Relaxed point defects in Bi3ScS6 (R-3)

Each is one defect in a periodic cell, named by the atoms that it adds and removes. Nearby atoms may have rearranged, and its site needn't be the most stable one. Unless it was free, the lattice is the bulk crystal's, which may come from another functional.

V in place of one Sc atom (Bi18S36Sc5V, charge -4, atomic moments summing to 3.2 μB), relaxed in r2SCAN:
60
Lattice="5.9196 -10.2531 0 -5.9196 -10.2531 0 0 0 -13.0918" pbc="T T T"
S -1.388 -15.364 -12.251
S 2.164 -14.047 -12.263
S -0.74 -11.634 -12.29
S 3.886 -9.931 -11.633
S -4.649 -8.704 -11.574
S 0.714 -1.907 -11.579
Bi 0.844 -9.589 -11.332
Bi -2.83 -6.246 -11.316
Bi 1.969 -4.707 -11.307
Sc 0.038 -13.655 -10.88
Bi 4 -12.364 -10.581
Bi -0.925 -17.878 -10.492
Bi -3.172 -10.815 -10.499
S 2.014 -7.148 -10.254
S -1.303 -8.445 -10.206
S -0.781 -4.903 -10.242
S 0.82 -15.763 -9.597
S -2.174 -13.383 -9.571
S 1.373 -11.915 -9.53
Sc -0.014 -6.784 -8.645
S -0.933 -18.583 -7.967
S 4.527 -11.915 -7.954
S -3.791 -10.606 -7.945
S 0.714 -8.768 -7.123
S 1.258 -5.231 -7.1
Bi 1.116 -16.591 -7.045
S -2.063 -6.556 -7.045
Bi -2.851 -13.27 -6.938
Bi 2.016 -11.46 -6.837
Sc -0.004 -0.013 -6.525
Bi -1.917 -9.067 -6.16
Bi 2.813 -7.229 -6.19
S 1.891 -14.17 -6.109
S -0.729 -11.802 -5.957
S -1.294 -15.317 -5.909
Bi -1.315 -3.485 -5.868
S 3.787 -9.862 -5.182
S -4.568 -8.538 -5.184
S 1.02 -1.943 -5.153
Sc -0.022 -13.701 -4.37
S -1.337 -8.581 -3.56
S 2.179 -7.106 -3.549
S -0.853 -4.773 -3.459
S 1.328 -12.064 -2.914
S 0.764 -15.605 -2.798
S -1.991 -13.355 -2.741
Bi 3.117 -9.748 -2.621
Bi -4.021 -8.06 -2.578
Bi 0.999 -2.725 -2.548
Sc 0.003 -6.83 -2.207
Bi -1.929 -15.935 -1.769
Bi 2.943 -14.229 -1.8
Bi -0.947 -10.902 -1.836
S -0.686 -18.626 -1.586
S 4.671 -11.817 -1.553
S -3.89 -10.584 -1.547
S 0.816 -8.849 -0.822
S -2.165 -6.523 -0.819
S 1.391 -5.142 -0.814
V -5.904 -10.254 -0.021

V in place of one Sc atom (Bi18S36Sc5V, charge -3, atomic moments summing to 2.5 μB), relaxed in r2SCAN:
60
Lattice="5.9196 -10.2531 0 -5.9196 -10.2531 0 0 0 -13.0918" pbc="T T T"
S -1.4 -15.332 -12.284
S 2.163 -14.026 -12.281
S -0.729 -11.633 -12.291
S 3.875 -9.934 -11.61
S -4.652 -8.711 -11.563
S 0.703 -1.896 -11.561
Bi 0.862 -9.564 -11.318
Bi -2.837 -6.244 -11.324
Bi 1.938 -4.699 -11.333
Sc 0.028 -13.672 -10.868
Bi -0.905 -17.86 -10.484
Bi 4.027 -12.36 -10.548
Bi -3.169 -10.811 -10.484
S 2.016 -7.139 -10.269
S -0.782 -4.903 -10.255
S -1.324 -8.436 -10.188
S 0.829 -15.762 -9.626
S -2.182 -13.397 -9.566
S 1.349 -11.899 -9.553
Sc -0.003 -6.794 -8.677
S -0.975 -18.591 -7.972
S 4.555 -11.964 -7.94
S -3.785 -10.602 -7.935
Bi 1.259 -16.728 -7.086
S 0.713 -8.744 -7.12
S 1.26 -5.202 -7.126
Bi -2.851 -13.288 -6.952
S -1.947 -6.421 -6.957
Bi 1.936 -11.414 -6.935
Sc -0.001 -0.002 -6.556
S 1.945 -14.095 -6.163
Bi -1.933 -9.097 -6.184
Bi 2.852 -7.22 -6.173
S -1.258 -15.307 -5.993
S -0.711 -11.768 -6.002
Bi -1.263 -3.771 -6.028
S 3.784 -9.906 -5.182
S -4.554 -8.547 -5.178
S 0.979 -1.918 -5.142
Sc 0.004 -13.714 -4.441
S -1.346 -8.613 -3.566
S 2.185 -7.107 -3.555
S -0.827 -4.745 -3.49
S 0.784 -15.605 -2.863
S -2.017 -13.37 -2.851
S 1.327 -12.074 -2.931
Bi 3.171 -9.696 -2.629
Bi -4.021 -8.147 -2.571
Bi 0.905 -2.647 -2.626
Sc -0.024 -6.838 -2.253
Bi -1.939 -15.811 -1.785
Bi 2.837 -14.267 -1.794
Bi -0.857 -10.948 -1.8
S -0.701 -18.609 -1.56
S 4.651 -11.794 -1.549
S -3.873 -10.571 -1.501
S 0.731 -8.877 -0.828
S -2.161 -6.488 -0.839
S 1.399 -5.178 -0.833
V 0 -20.503 -0.01

V in place of one Sc atom (Bi18S36Sc5V, charge -1, atomic moments summing to 2.6 μB), loosely relaxed in r2SCAN:
60
Lattice="5.9196 -10.2531 0 -5.9196 -10.2531 0 0 0 -13.0918" pbc="T T T"
S -1.362 -15.397 -12.262
S 2.179 -14.001 -12.259
S -0.779 -11.631 -12.274
S -4.62 -8.643 -11.56
S 3.875 -9.938 -11.524
S 0.739 -1.927 -11.518
Bi 0.859 -9.57 -11.325
Bi -2.803 -6.233 -11.336
Bi 1.936 -4.714 -11.336
Sc -0.001 -13.671 -10.894
Bi -0.883 -17.837 -10.418
Bi 4.047 -12.362 -10.41
Bi -3.158 -10.806 -10.416
S 2.047 -7.154 -10.284
S -0.743 -4.903 -10.282
S -1.305 -8.451 -10.236
S 0.78 -15.723 -9.532
S -2.181 -13.33 -9.547
S 1.373 -11.943 -9.542
Sc 0.002 -6.836 -8.706
S -0.727 -18.498 -7.853
S 4.551 -11.906 -7.844
S -3.799 -10.615 -7.847
S 0.775 -8.765 -7.176
S -2.054 -6.539 -7.168
S 1.29 -5.202 -7.213
Bi -2.847 -13.087 -6.953
Bi 1.935 -11.499 -6.952
Bi 0.904 -16.423 -6.944
V -5.918 -10.253 -6.546
Bi -1.933 -9.006 -6.14
Bi 2.849 -7.418 -6.139
Bi -0.902 -4.082 -6.147
S -1.289 -15.304 -5.879
S 2.056 -13.966 -5.924
S -0.774 -11.741 -5.915
S 3.801 -9.891 -5.245
S -4.549 -8.6 -5.247
S 0.729 -2.008 -5.239
Sc 0 -13.671 -4.386
S -1.372 -8.563 -3.55
S -0.778 -4.783 -3.56
S 2.183 -7.176 -3.545
S 1.307 -12.056 -2.857
S 0.746 -15.603 -2.81
S -2.045 -13.351 -2.808
Bi 3.159 -9.7 -2.676
Bi -4.046 -8.145 -2.681
Bi 0.886 -2.669 -2.674
Sc 0.003 -6.835 -2.198
Bi -1.934 -15.792 -1.756
Bi 2.806 -14.273 -1.756
Bi -0.857 -10.936 -1.768
S -0.738 -18.579 -1.574
S -3.873 -10.568 -1.568
S 4.623 -11.863 -1.532
S 0.782 -8.875 -0.818
S -2.176 -6.506 -0.833
S 1.364 -5.109 -0.83
Sc 0.001 0 0

V in place of one Sc atom (Bi18S36Sc5V, charge +1, atomic moments summing to 1 μB), relaxed in r2SCAN:
60
Lattice="5.9196 -10.2531 0 -5.9196 -10.2531 0 0 0 -13.0918" pbc="T T T"
V -0.003 -0.003 -13.09
S -1.379 -15.385 -12.255
S -0.776 -11.622 -12.261
S 2.179 -14.009 -12.249
S 3.974 -9.955 -11.668
S -4.689 -8.725 -11.692
S 0.708 -1.85 -11.661
Bi -2.81 -6.243 -11.355
Bi 0.86 -9.56 -11.341
Bi 1.929 -4.718 -11.347
Sc -0.001 -13.666 -10.884
Bi -0.901 -17.803 -10.516
Bi 4.048 -12.393 -10.503
Bi -3.127 -10.818 -10.505
S -1.305 -8.458 -10.282
S 2.064 -7.147 -10.306
S -0.767 -4.898 -10.32
S 0.76 -15.747 -9.565
S -2.203 -13.323 -9.57
S 1.393 -11.943 -9.567
Sc -0.007 -6.835 -8.727
S -0.801 -18.472 -7.924
S 4.568 -11.993 -7.908
S -3.742 -10.575 -7.905
S 0.738 -8.768 -7.178
S -2.049 -6.515 -7.175
S 1.302 -5.219 -7.225
Bi 0.875 -16.394 -6.965
Bi -2.808 -13.093 -6.963
Bi 1.906 -11.538 -6.97
Sc -0.001 -0.001 -6.545
Bi -1.908 -8.969 -6.119
Bi 2.806 -7.415 -6.126
Bi -0.879 -4.116 -6.124
S -1.305 -15.291 -5.864
S 2.046 -13.993 -5.914
S -0.741 -11.74 -5.911
S 3.74 -9.933 -5.185
S -4.572 -8.514 -5.18
S 0.8 -2.037 -5.166
Sc 0.004 -13.674 -4.364
S -1.397 -8.566 -3.522
S 2.2 -7.185 -3.52
S -0.762 -4.761 -3.525
S 0.764 -15.61 -2.769
S -2.066 -13.361 -2.784
S 1.301 -12.05 -2.808
Bi 3.124 -9.689 -2.585
Bi -4.054 -8.115 -2.585
Bi 0.9 -2.706 -2.575
Sc -0.002 -6.843 -2.206
Bi -1.932 -15.79 -1.743
Bi 2.808 -14.265 -1.735
Bi -0.863 -10.947 -1.75
S -0.713 -18.658 -1.428
S 4.686 -11.784 -1.4
S -3.98 -10.554 -1.421
S 0.773 -8.886 -0.828
S -2.181 -6.498 -0.841
S 1.377 -5.123 -0.836

Cu in place of one Bi atom (Bi17CuS36Sc6, charge -2), loosely relaxed in r2SCAN:
60
Lattice="5.9196 -10.2531 0 -5.9196 -10.2531 0 0 0 -13.0918" pbc="T T T"
Sc 5.864 -10.161 -12.953
S -1.387 -15.332 -12.275
S 2.148 -13.995 -12.314
S -0.758 -11.592 -12.272
S 3.814 -9.953 -11.457
S 0.67 -1.94 -11.501
S -4.644 -8.67 -11.418
Bi 0.89 -9.462 -11.303
Bi -2.893 -6.227 -11.277
Bi 1.996 -4.776 -11.323
Sc -0.007 -13.664 -10.893
Bi 3.95 -12.409 -10.488
Bi -3.195 -10.737 -10.522
S -0.792 -4.92 -10.291
Cu -0.593 -19.108 -10.209
S -1.346 -8.446 -10.204
S 2.073 -7.161 -10.231
S 1.25 -11.788 -9.569
S 1.234 -15.352 -9.464
S -2.171 -13.474 -9.529
Sc -0.001 -6.816 -8.76
S -0.728 -18.439 -8.098
S 4.541 -11.956 -7.915
S -3.737 -10.618 -7.915
S 1.287 -5.207 -7.194
Bi 0.919 -16.423 -7.118
S 0.737 -8.753 -7.149
S -2.036 -6.522 -7.114
Bi -2.783 -13.183 -6.989
Bi 1.881 -11.523 -6.985
Sc -0.017 -20.394 -6.654
Bi 2.833 -7.418 -6.188
Bi -1.936 -8.976 -6.128
Bi -0.898 -4.056 -6.13
S -0.733 -11.748 -5.964
S -1.262 -15.286 -5.937
S 2.074 -13.957 -5.899
S 3.754 -9.88 -5.22
S -4.551 -8.527 -5.203
S 0.725 -1.983 -5.188
Sc 0.019 -13.658 -4.39
S -1.394 -8.552 -3.556
S 2.163 -7.145 -3.609
S -0.772 -4.746 -3.564
S -2.062 -13.31 -2.861
S 1.292 -12.022 -2.859
S 0.735 -15.573 -2.808
Bi 3.126 -9.631 -2.62
Bi -4.02 -8.101 -2.595
Bi 0.864 -2.625 -2.609
Sc -0.011 -6.813 -2.224
Bi 2.816 -14.242 -1.79
Bi -1.932 -15.737 -1.724
Bi -0.888 -10.946 -1.741
S -0.764 -18.525 -1.521
S 4.606 -11.806 -1.507
S -3.899 -10.531 -1.502
S 0.782 -8.845 -0.86
S -2.199 -6.486 -0.888
S 1.356 -5.113 -0.844

Cu in place of one Bi atom (Bi17CuS36Sc6), loosely relaxed in r2SCAN:
60
Lattice="5.9196 -10.2531 0 -5.9196 -10.2531 0 0 0 -13.0918" pbc="T T T"
S 2.149 -13.944 -12.363
S -0.891 -11.655 -12.282
S -1.332 -15.456 -12.249
S 0.764 -2.101 -11.698
Bi -2.97 -6.068 -11.364
Bi 2.077 -4.888 -11.366
Bi 0.667 -9.501 -11.293
S 4.409 -9.724 -11.226
S 0.443 -19.224 -11.109
Sc -0.005 -13.653 -10.941
Bi 4.191 -12.391 -10.49
Bi -3.214 -11.025 -10.479
S -1.505 -8.472 -10.283
S 1.988 -7.264 -10.276
S -0.889 -4.925 -10.347
Cu 0.155 -17.532 -9.764
S 1.418 -11.879 -9.669
S -2.169 -13.356 -9.534
S 0.998 -15.514 -9.434
Sc -0.07 -6.857 -8.8
S -0.818 -18.359 -7.889
S 4.602 -12.017 -7.93
S -3.772 -10.637 -7.899
S 1.263 -5.194 -7.325
S 0.708 -8.773 -7.231
Bi 1.869 -11.541 -7.062
S -2.052 -6.519 -7.126
Bi 0.889 -16.394 -6.877
Bi -2.86 -13.114 -6.931
Sc -0.032 -20.401 -6.606
Bi 2.827 -7.387 -6.226
Bi -0.891 -4.112 -6.152
Bi -1.874 -8.989 -6.146
S -0.74 -11.748 -5.984
S -1.34 -15.273 -5.868
S 2.064 -13.944 -5.899
S 3.689 -9.915 -5.272
S -4.541 -8.535 -5.201
S 0.75 -2.002 -5.17
Sc -0.005 -13.644 -4.386
S -1.348 -8.588 -3.569
S 2.183 -7.163 -3.579
S -0.712 -4.799 -3.561
S 0.742 -15.613 -2.868
S 1.286 -12.042 -2.859
S -2.071 -13.343 -2.83
Bi 3.093 -9.64 -2.695
Bi -3.997 -8.099 -2.637
Bi 0.885 -2.731 -2.621
Sc 0.014 -6.872 -2.204
Bi 2.813 -14.309 -1.847
Bi -0.876 -10.947 -1.779
Bi -1.917 -15.791 -1.749
S -0.731 -18.591 -1.613
S 4.562 -11.871 -1.558
S -3.826 -10.513 -1.493
S -2.186 -6.493 -0.878
S 0.773 -8.895 -0.817
S 1.392 -5.167 -0.836
Sc -0.014 -0.061 -0.169

Cu in place of one Bi atom (Bi17CuS36Sc6, charge +2), relaxed in r2SCAN:
60
Lattice="5.9196 -10.2531 0 -5.9196 -10.2531 0 0 0 -13.0918" pbc="T T T"
S -1.433 -15.195 -12.299
S 2.167 -13.927 -12.255
S -0.869 -11.612 -12.277
S 0.852 -2.056 -11.657
Bi -2.919 -6.107 -11.453
Bi 0.703 -9.56 -11.304
Bi 1.89 -4.748 -11.277
S 4.851 -9.5 -11.054
S -4.974 -8.979 -11.113
Sc -0.04 -13.543 -10.896
S -0.352 -16.17 -10.844
Bi 4.292 -12.36 -10.469
Bi -3.12 -10.982 -10.394
S -1.407 -8.431 -10.334
S 2.018 -7.226 -10.323
S -0.908 -4.877 -10.315
Cu 4.225 -7.507 -9.897
S 1.485 -12.063 -9.549
S -2.16 -13.418 -9.447
Sc -0.035 -6.847 -8.732
S -0.937 -18.414 -7.886
S 4.67 -12.071 -7.906
S -3.72 -10.657 -7.799
S 0.739 -8.824 -7.273
S 1.311 -5.2 -7.282
S -2.011 -6.534 -7.138
Bi 1.891 -11.643 -6.97
Bi 0.771 -16.567 -6.906
Bi -2.851 -13.079 -6.887
Sc 5.869 -10.192 -6.577
Bi 2.84 -7.44 -6.16
Bi -1.728 -8.971 -6.136
Bi -0.865 -4.152 -6.102
S 2.081 -14.056 -5.916
S -0.679 -11.786 -5.935
S -1.25 -15.467 -5.706
S -4.615 -8.32 -5.28
S 3.719 -9.923 -5.189
S 0.759 -1.978 -5.131
Sc 0.068 -13.698 -4.368
S -1.294 -8.534 -3.536
S 2.211 -7.146 -3.492
S -0.709 -4.773 -3.475
S -2.066 -13.369 -2.878
S 1.353 -12.043 -2.848
S 0.792 -15.554 -2.726
Bi 3.181 -9.711 -2.597
Bi -4.002 -7.98 -2.625
Bi 0.929 -2.717 -2.594
Sc 0.065 -6.828 -2.123
Bi -1.953 -15.878 -1.959
Bi -0.878 -10.904 -1.811
Bi 2.814 -14.156 -1.748
S -3.76 -10.463 -1.601
S -0.658 -18.533 -1.55
S 4.616 -11.8 -1.418
S 0.792 -8.912 -0.779
S -2.195 -6.512 -0.805
S 1.449 -5.118 -0.791
Sc -5.751 -10.229 -0.117

Cu in place of one Bi atom (Bi17CuS36Sc6, charge +4), loosely relaxed in r2SCAN:
60
Lattice="5.9196 -10.2531 0 -5.9196 -10.2531 0 0 0 -13.0918" pbc="T T T"
S 2.241 -14.005 -12.27
S -0.721 -11.627 -12.324
S -1.356 -15.423 -12.124
S 0.822 -1.754 -11.481
S 4.149 -9.796 -11.359
Bi 0.831 -9.634 -11.432
Bi -2.794 -6.157 -11.421
Bi 1.924 -4.596 -11.437
Sc 0.082 -13.621 -10.921
Bi 4.075 -12.465 -10.418
Bi -2.902 -11.005 -10.39
S -1.188 -8.447 -10.361
S 2.274 -6.993 -10.422
S -0.752 -4.914 -10.377
Cu -1.413 -16.646 -10.16
S -0.292 -19.493 -10.015
S 0.584 -15.762 -9.584
S 1.455 -11.924 -9.566
S -2.111 -13.329 -9.536
Sc 0.105 -6.853 -8.788
S -1.104 -18.287 -8.664
S 4.579 -12.007 -7.867
S -3.712 -10.56 -7.884
S -1.991 -6.498 -7.288
S 0.777 -8.747 -7.17
S 1.34 -5.226 -7.249
Bi 1.067 -16.184 -6.967
Bi 1.912 -11.449 -6.96
Bi -2.755 -13.093 -6.898
Sc -5.793 -10.453 -6.393
Bi -1.901 -8.981 -6.18
Bi 2.763 -7.298 -6.08
Bi -0.873 -4.194 -6.137
S -1.266 -15.282 -5.969
S 2.067 -13.995 -5.923
S -0.727 -11.708 -5.891
S 3.809 -9.914 -5.298
S -4.58 -8.483 -5.329
S 0.921 -2.142 -5.132
Sc -0.039 -13.697 -4.368
S -1.369 -8.593 -3.574
S 2.235 -7.114 -3.535
S -0.803 -4.812 -3.533
S 0.714 -15.657 -2.853
S 1.332 -12.073 -2.929
S -2.073 -13.441 -2.774
Bi 3.164 -9.754 -2.701
Bi -4.07 -8.15 -2.724
Bi 0.983 -2.806 -2.544
Sc -0.033 -6.873 -2.215
Bi -0.827 -10.91 -1.885
Bi 2.787 -14.321 -1.845
Bi -1.899 -15.883 -1.746
S -0.716 -18.617 -1.53
S 4.569 -11.91 -1.515
S -3.832 -10.564 -1.543
S 0.842 -8.933 -0.917
S -2.222 -6.563 -0.858
S 1.371 -5.159 -0.858
Sc -0.009 -0.139 -0.207

Cu in place of one Bi atom (Bi17CuS36Sc6, charge -4), loosely relaxed in r2SCAN:
60
Lattice="5.9196 -10.2531 0 -5.9196 -10.2531 0 0 0 -13.0918" pbc="T T T"
S -1.381 -15.195 -12.348
S 2.118 -14 -12.349
S -0.74 -11.533 -12.203
S -4.386 -8.688 -11.987
S 3.88 -9.956 -11.406
Bi 2.067 -4.641 -11.4
S 0.663 -1.914 -11.377
Bi 0.907 -9.533 -11.308
Bi -2.828 -6.102 -11.228
Sc 0.021 -13.666 -10.88
Bi -3.092 -10.707 -10.632
Bi 3.969 -12.395 -10.426
S 2.128 -7.101 -10.338
S -1.285 -8.428 -10.237
S -0.727 -4.898 -10.232
Cu 3.977 -8.32 -9.876
S -2.162 -13.422 -9.556
S 1.171 -15.406 -9.48
S 1.273 -11.799 -9.538
Sc 0.081 -6.841 -8.74
S -0.729 -18.412 -8.065
S -3.704 -10.572 -7.991
S 4.527 -11.887 -7.921
S 0.884 -8.761 -7.24
S -1.998 -6.549 -7.228
S 1.342 -5.229 -7.207
Bi 0.948 -16.407 -7.061
Bi -2.773 -13.128 -6.99
Bi 1.892 -11.497 -6.941
Sc 0.08 -20.353 -6.626
Bi 2.968 -7.486 -6.227
Bi -0.882 -4.093 -6.209
S -1.221 -15.269 -6.05
Bi -2.117 -8.954 -6.133
S 2.078 -13.981 -5.919
S -0.735 -11.737 -5.931
S 0.748 -2.02 -5.298
S 3.826 -9.907 -5.242
S -4.516 -8.508 -5.207
Sc 0.004 -13.705 -4.332
S -0.937 -4.91 -3.714
S -1.315 -8.504 -3.592
S 2.266 -7.156 -3.61
S -2.216 -13.565 -3.121
S 0.711 -15.694 -2.874
S 1.224 -12.126 -2.792
Bi 0.912 -2.862 -2.706
Bi 3.103 -9.708 -2.583
Sc 0.095 -6.791 -2.323
Bi -1.86 -15.833 -1.85
Bi 2.69 -14.131 -1.918
S 4.562 -11.94 -1.56
Bi -1.147 -10.505 -1.607
S -0.9 -18.682 -1.465
Bi -3.312 -8.307 -1.502
S -3.969 -11.093 -1.425
S 0.903 -8.812 -0.857
S 1.401 -5.065 -0.906
S -1.84 -6.262 -0.721
Sc 5.835 -10.332 -0.014

Cu in place of one Bi atom (Bi17CuS36Sc6, charge -1, atomic moments summing to 0.8 μB), loosely relaxed in r2SCAN:
60
Lattice="5.9196 -10.2531 0 -5.9196 -10.2531 0 0 0 -13.0918" pbc="T T T"
Sc 5.892 -10.209 -13.039
S -1.368 -15.35 -12.259
S 2.145 -14.001 -12.322
S -0.753 -11.596 -12.289
S 3.848 -9.959 -11.496
S 0.668 -1.982 -11.524
Bi 0.856 -9.464 -11.315
S -4.809 -8.711 -11.284
Bi -2.932 -6.182 -11.288
Bi 2.026 -4.796 -11.329
Sc -0.005 -13.633 -10.895
Bi 3.993 -12.452 -10.49
Bi -3.209 -10.798 -10.502
S -0.823 -4.944 -10.329
S -1.365 -8.469 -10.248
S 2.073 -7.182 -10.219
Cu -0.768 -19.121 -10.069
S 1.265 -11.745 -9.59
S -2.176 -13.44 -9.541
S 1.253 -15.29 -9.44
Sc -0.023 -6.837 -8.785
S -0.686 -18.405 -8.03
S 4.543 -11.954 -7.932
S -3.743 -10.616 -7.924
S 0.73 -8.746 -7.152
S 1.277 -5.198 -7.242
Bi 1.005 -16.285 -7.066
S -2.022 -6.512 -7.116
Bi -2.787 -13.168 -6.985
Bi 1.854 -11.487 -7.003
Sc -0.003 -20.425 -6.615
Bi 2.813 -7.381 -6.185
Bi -1.942 -8.974 -6.125
Bi -0.878 -4.049 -6.138
S -0.739 -11.738 -5.963
S -1.269 -15.268 -5.943
S 2.073 -13.949 -5.887
S 3.749 -9.873 -5.255
S -4.548 -8.524 -5.204
S 0.749 -1.99 -5.182
Sc -0.001 -13.653 -4.378
S -1.388 -8.553 -3.559
S 2.176 -7.14 -3.618
S -0.753 -4.746 -3.562
S 1.311 -12.031 -2.872
S 0.736 -15.584 -2.822
S -2.057 -13.315 -2.841
Bi 3.13 -9.628 -2.649
Bi -4.012 -8.104 -2.604
Bi 0.869 -2.665 -2.596
Sc -0.011 -6.823 -2.221
Bi 2.816 -14.265 -1.803
Bi -0.852 -10.941 -1.756
Bi -1.912 -15.742 -1.72
S -0.751 -18.545 -1.533
S 4.602 -11.826 -1.518
S -3.864 -10.518 -1.453
S 0.819 -8.848 -0.884
S -2.198 -6.497 -0.88
S 1.365 -5.116 -0.847

Cu in place of one Bi atom (Bi17CuS36Sc6, charge +1, atomic moments summing to 0.8 μB), loosely relaxed in r2SCAN:
60
Lattice="5.9196 -10.2531 0 -5.9196 -10.2531 0 0 0 -13.0918" pbc="T T T"
S 2.186 -13.986 -12.329
S -0.836 -11.728 -12.296
S -1.254 -15.737 -11.973
S 3.985 -9.94 -11.582
S 0.744 -2.029 -11.626
Bi -2.862 -6.157 -11.419
Bi 0.747 -9.517 -11.306
Bi 2.044 -4.916 -11.292
S -0.196 -19.216 -11.075
Sc 0.033 -13.693 -10.897
Bi 4.095 -12.461 -10.463
Bi -3.108 -11.075 -10.486
S -0.822 -4.984 -10.38
S -1.427 -8.495 -10.297
S 2.055 -7.296 -10.236
Cu -0.662 -17.19 -10.123
S 1.403 -11.948 -9.59
S -2.147 -13.312 -9.521
S 0.843 -15.625 -9.428
Sc -0.043 -6.886 -8.752
S -0.827 -18.212 -7.973
S 4.582 -11.951 -7.92
S -3.735 -10.574 -7.928
S 1.29 -5.158 -7.352
S 0.749 -8.745 -7.177
S -2.035 -6.487 -7.154
Bi 1.898 -11.521 -6.994
Bi 0.908 -16.347 -6.858
Bi -2.852 -13.028 -6.886
Sc -0.002 -20.36 -6.662
Bi 2.866 -7.289 -6.215
Bi -1.833 -8.957 -6.136
Bi -0.868 -4.107 -6.147
S -1.325 -15.228 -5.868
S 2.086 -13.934 -5.88
S -0.747 -11.712 -5.889
S 3.752 -9.836 -5.297
S -4.521 -8.52 -5.229
S 0.781 -1.959 -5.192
Sc 0.008 -13.651 -4.344
S -1.282 -8.551 -3.565
S -0.655 -4.791 -3.554
S 2.333 -7.064 -3.498
S 0.782 -15.626 -2.839
S 1.339 -12.059 -2.84
S -2.005 -13.412 -2.736
Bi 3.164 -9.648 -2.712
Bi -3.933 -8.093 -2.666
Bi 0.96 -2.719 -2.651
Sc 0.096 -6.85 -2.176
Bi 2.84 -14.261 -1.845
Bi -0.846 -10.974 -1.769
S -0.665 -18.608 -1.654
Bi -1.851 -15.897 -1.684
S 4.635 -11.872 -1.646
S -3.774 -10.497 -1.475
S -2.121 -6.496 -0.863
S 0.81 -8.909 -0.816
S 1.467 -5.166 -0.763
Sc 0.008 -0.089 -0.161

Cu in place of one Bi atom (Bi17CuS36Sc6, charge +3, atomic moments summing to 0.8 μB), loosely relaxed in r2SCAN:
60
Lattice="5.9196 -10.2531 0 -5.9196 -10.2531 0 0 0 -13.0918" pbc="T T T"
S -1.411 -15.186 -12.265
S -0.865 -11.626 -12.294
S 2.151 -13.99 -12.185
S 0.849 -2.054 -11.623
Bi -2.839 -6.164 -11.439
Bi 0.707 -9.613 -11.348
Bi 1.832 -4.701 -11.305
S -5.025 -8.996 -11.084
S 4.807 -9.55 -11.037
Sc -0.042 -13.506 -10.859
S -0.43 -16.188 -10.797
Bi 4.264 -12.365 -10.451
Bi -3.108 -10.973 -10.371
S 1.99 -7.22 -10.397
S -1.371 -8.457 -10.326
S -0.833 -4.903 -10.334
Cu 4.126 -7.498 -9.865
S 1.478 -11.995 -9.544
S -2.16 -13.408 -9.427
Sc -0.013 -6.864 -8.705
S -0.896 -18.374 -7.92
S 4.662 -12.084 -7.896
S -3.712 -10.649 -7.791
S 1.321 -5.209 -7.271
S 0.756 -8.815 -7.242
S -2.008 -6.525 -7.167
Bi 0.817 -16.513 -6.899
Bi -2.843 -13.073 -6.865
Bi 1.896 -11.613 -6.946
Sc 5.878 -10.209 -6.582
Bi -1.729 -8.971 -6.141
Bi 2.833 -7.388 -6.14
Bi -0.881 -4.16 -6.085
S 2.084 -14.049 -5.91
S -0.679 -11.771 -5.919
S -1.234 -15.448 -5.721
S -4.629 -8.304 -5.297
S 3.735 -9.911 -5.206
S 0.751 -1.974 -5.133
Sc 0.067 -13.694 -4.354
S -1.299 -8.537 -3.542
S 2.213 -7.119 -3.493
S -0.757 -4.763 -3.455
S -2.088 -13.385 -2.896
S 1.359 -12.05 -2.837
S 0.786 -15.557 -2.72
Bi 3.187 -9.736 -2.606
Bi -4.037 -7.984 -2.645
Bi 0.92 -2.698 -2.596
Sc 0.045 -6.823 -2.133
Bi -1.967 -15.872 -1.964
Bi -0.872 -10.887 -1.847
Bi 2.8 -14.172 -1.701
S -3.777 -10.473 -1.61
S -0.666 -18.535 -1.548
S 4.598 -11.803 -1.396
S 0.786 -8.926 -0.82
S -2.211 -6.54 -0.797
S 1.439 -5.11 -0.792
Sc -5.757 -10.224 -0.129
